Relaxed crystal structures

Ti3Si (Cmcm), relaxed in r2SCAN:
{"group": "Cmcm", "cell": {"a": 3.299, "b": 9.881, "c": 7.954}, "sites": [["Ti", "8f", 0, 0.1357, 0.0385], ["Ti", "4c", 0, 0.4431, 0.25], ["Si", "4c", 0, 0.7363, 0.25]]}

Ti3Si (Cmcm), relaxed in PBEsol:
{"group": "Cmcm", "cell": {"a": 3.254, "b": 9.763, "c": 7.952}, "sites": [["Ti", "8f", 0, 0.1351, 0.0363], ["Ti", "4c", 0, 0.4443, 0.25], ["Si", "4c", 0, 0.7349, 0.25]]}

Ti2NbSi (Cmcm), relaxed in PBEsol:
{"group": "Cmcm", "cell": {"a": 3.403, "b": 9.638, "c": 7.772}, "sites": [["Ti", "8f", 0, 0.135, 0.0394], ["Nb", "4c", 0, 0.4434, 0.25], ["Si", "4c", 0, 0.7321, 0.25]]}

Ti5SiSb2 (I4/mcm), relaxed in PBEsol:
{"group": "I4/mcm", "cell": {"a": 10.332, "c": 5.044}, "sites": [["Ti", "4b", 0, 0.5, 0.25], ["Ti", "16k", 0.0728, 0.2095, 0], ["Si", "4a", 0, 0, 0.25], ["Sb", "8h", 0.1645, 0.6645, 0]]}

Ti5Si3 (I4/mcm), relaxed in PBEsol:
{"group": "I4/mcm", "cell": {"a": 9.849, "c": 4.891}, "sites": [["Ti", "4b", 0, 0.5, 0.25], ["Ti", "16k", 0.0793, 0.2184, 0], ["Si", "4a", 0, 0, 0.25], ["Si", "8h", 0.1615, 0.6615, 0]]}
